Relaxed crystal structures

NiCrO(AsO4) (C2/c), relaxed in r2SCAN+U:
{"group": "C2/c", "cell": {"a": 7.743, "b": 7.745, "c": 7.259, "beta": 122.44}, "sites": [["Cr", "4a", 0, 0, 0], ["Ni", "4c", 0.25, 0.25, 0], ["As", "4e", 0, 0.3754, 0.25], ["O", "4e", 0, 0.8932, 0.25], ["O", "8f", 0.7007, 0.9896, 0.8656], ["O", "8f", 0.9743, 0.7491, 0.9234]]}

Cr2AsO6 (P42/mnm), relaxed in r2SCAN+U:
{"group": "P4_2/mnm", "cell": {"a": 4.417, "c": 8.733}, "sites": [["As", "2a", 0, 0, 0], ["Cr", "4e", 0, 0, 0.334], ["O", "4f", 0.295, 0.295, 0], ["O", "8j", 0.3091, 0.3091, 0.3404]]}
